Relaxed structures: P63/mmc La(0001) on R-3 MgTiO3(0001)

7 cells of La(0001) on 4 of MgTiO3(0001), with [5-4-10] along [1-210]; the film is strained by +1.7% and +1.7% in the plane and −1.7% along its normal. The learned potential PET-MAD placed the film on the substrate, for up to three pairs of terminations. DFT then relaxed up to 6 Å on each side of the interface, with the rest of the substrate held and the rest of the film rigid, and the same atoms of each slab alone.

The interface (La28Mg32O96Ti32), relaxed in r2SCAN+rVV10:
188
Lattice="10.0892 0 0 -5.0446 8.7375 0 0 0 40.96" pbc="T T F"
Mg 2.519 4.367 6.745
Mg 7.564 4.367 6.745
Mg -0.003 8.736 6.745
Mg 5.042 8.736 6.745
O 1.862 0.048 7.074
O 6.906 0.048 7.074
O 4.069 1.589 7.074
O 9.113 1.589 7.074
O 1.63 2.729 7.076
O 6.675 2.729 7.076
O -0.661 4.417 7.074
O 4.384 4.417 7.074
O 1.546 5.957 7.074
O 6.591 5.957 7.074
O -0.892 7.098 7.076
O 4.152 7.098 7.076
Ti -0.003 2.912 7.898
Ti 5.041 2.912 7.898
Ti -2.526 7.28 7.898
Ti 2.519 7.28 7.898
Ti 2.519 1.456 8.407
Ti 7.564 1.456 8.407
Ti -0.003 5.825 8.407
Ti 5.042 5.825 8.407
O 0.847 1.59 9.272
O 5.892 1.59 9.272
O -1.569 2.838 9.271
O 3.476 2.838 9.271
O 0.72 4.308 9.271
O 5.764 4.308 9.271
O -1.675 5.959 9.272
O 3.37 5.959 9.272
O -4.091 7.207 9.271
O 0.954 7.207 9.271
O -1.803 8.677 9.271
O 3.242 8.677 9.271
Mg 0 0.001 10.223
Mg 5.044 0.001 10.223
Mg -2.523 4.369 10.223
Mg 2.522 4.369 10.223
Mg 0 2.913 10.765
Mg 5.044 2.913 10.765
Mg -2.523 7.282 10.765
Mg 2.522 7.282 10.765
O 1.538 0.084 11.688
O 6.583 0.084 11.688
O 4.203 1.29 11.688
O 9.247 1.29 11.688
O 1.826 2.995 11.688
O 6.87 2.995 11.688
O -0.984 4.453 11.688
O 4.061 4.453 11.688
O 1.681 5.659 11.688
O 6.725 5.659 11.688
O -0.697 7.363 11.688
O 4.348 7.363 11.688
Ti 2.522 1.456 12.49
Ti 7.567 1.456 12.49
Ti 0 5.825 12.49
Ti 5.045 5.825 12.49
Ti 0 0 13.104
Ti 5.045 0 13.104
Ti -2.522 4.369 13.104
Ti 2.522 4.369 13.104
O 3.364 0.166 13.906
O 8.409 0.166 13.906
O 0.984 1.372 13.906
O 6.029 1.372 13.906
O 3.219 2.83 13.906
O 8.264 2.83 13.906
O 0.842 4.535 13.906
O 5.886 4.535 13.906
O -1.538 5.741 13.906
O 3.506 5.741 13.906
O 0.697 7.199 13.906
O 5.741 7.199 13.906
Mg 0 2.913 14.802
Mg 5.045 2.913 14.802
Mg -2.522 7.281 14.802
Mg 2.522 7.281 14.802
Mg 2.522 1.456 15.394
Mg 7.567 1.456 15.394
Mg 0 5.825 15.394
Mg 5.045 5.825 15.394
O -0.697 1.538 16.29
O 4.348 1.538 16.29
O 1.538 2.996 16.29
O 6.583 2.996 16.29
O -0.842 4.203 16.29
O 4.203 4.203 16.29
O -3.219 5.907 16.29
O 1.826 5.907 16.29
O -0.984 7.365 16.29
O 4.061 7.365 16.29
O -3.364 8.572 16.29
O 1.681 8.572 16.29
Ti 0 0 17.092
Ti 5.045 0 17.092
Ti -2.522 4.369 17.092
Ti 2.522 4.369 17.092
Ti 0 2.913 17.706
Ti 5.045 2.913 17.706
Ti -2.522 7.281 17.706
Ti 2.522 7.281 17.706
O 0.697 1.374 18.508
O 5.741 1.374 18.508
O -1.68 3.078 18.508
O 3.364 3.078 18.508
O 0.984 4.285 18.508
O 6.029 4.285 18.508
O -1.826 5.743 18.508
O 3.219 5.743 18.508
O -4.203 7.447 18.508
O 0.842 7.447 18.508
O -1.538 8.654 18.508
O 3.506 8.654 18.508
Mg 7.575 1.446 19.433
Mg 2.522 1.456 19.439
Mg 0.005 5.837 19.436
Mg 5.032 5.824 19.436
Mg 5.041 0.024 19.861
Mg 2.502 4.353 19.86
Mg -5.021 8.726 19.86
Mg -2.523 4.369 19.987
O 9.198 1.37 20.994
O 6.764 2.802 20.994
O -0.768 4.455 20.997
O 4.158 4.454 20.994
O 6.614 5.844 20.998
O -0.743 7.278 20.996
O 1.675 0.081 21.06
O 6.72 0.052 21.053
O 4.135 1.409 21.059
O 1.755 2.876 21.059
O 1.636 5.792 21.052
O 4.254 7.256 21.051
Ti 2.522 7.279 21.919
Ti -0.166 2.925 22.017
Ti 5.138 3.044 22.015
Ti -2.452 7.13 22.025
Ti 2.521 1.452 22.202
Ti 7.658 1.581 22.232
Ti 5.112 5.681 22.237
Ti -0.159 5.84 22.238
Mg 5.09 0.065 22.48
Mg 2.438 4.373 22.475
Mg 5.079 8.662 22.476
O 0.871 1.555 23.215
O 3.433 2.835 23.215
O 3.386 5.94 23.196
O 0.93 7.199 23.203
O -1.786 8.714 23.217
O 3.25 8.694 23.2
O 5.967 1.6 23.353
O 0.676 4.364 23.354
O 5.965 7.138 23.355
O -1.514 2.746 23.501
O 5.66 4.302 23.499
O -1.625 6.05 23.509
Mg 7.567 4.365 24.11
La 4.632 2.457 25.224
La 0.623 2.792 25.23
La -2.735 7.874 25.24
La 7.636 0.763 25.328
La 4.357 6.127 25.338
La 0.56 6.25 25.342
La -2.533 4.395 27.258
La -1.046 8.442 28.312
La 0.271 1.048 28.351
La 3.31 3.628 28.37
La 6.767 1.999 28.747
La -0.015 4.837 28.7
La 5.875 6.315 28.702
La 2.495 7.342 28.753
La 8.339 0.527 31.607
La 4.736 1.775 31.607
La 1.132 3.023 31.607
La 7.618 4.271 31.607
La 4.015 5.52 31.607
La 0.412 6.768 31.607
La -3.192 8.016 31.607
La 6.173 0.11 34.34
La 2.57 1.358 34.34
La -1.033 2.606 34.34
La 5.452 3.854 34.34
La 1.849 5.103 34.34
La -1.754 6.351 34.34
La 4.732 7.599 34.34

The strained slab of P63/mmc La(0001) alone (La28), relaxed in r2SCAN+rVV10:
28
Lattice="10.0892 0 0 -5.0446 8.7375 0 0 0 21.6" pbc="T T F"
La 8.317 0.578 6.496
La 4.713 1.826 6.496
La 1.11 3.075 6.496
La -2.493 4.323 6.496
La 3.993 5.571 6.496
La 0.389 6.819 6.496
La -3.214 8.067 6.496
La 0.296 1.089 9.29
La 6.782 2.337 9.29
La 3.179 3.585 9.29
La -0.425 4.833 9.29
La 6.061 6.082 9.29
La 2.458 7.33 9.29
La -1.145 8.578 9.29
La 8.286 0.577 12.334
La 4.683 1.825 12.334
La 1.079 3.073 12.334
La 7.565 4.321 12.334
La 3.962 5.57 12.334
La 0.358 6.818 12.334
La -3.245 8.066 12.334
La 6.12 0.16 15.066
La 2.517 1.408 15.066
La -1.087 2.656 15.066
La 5.399 3.904 15.066
La 1.796 5.152 15.066
La -1.807 6.401 15.066
La 4.679 7.649 15.066
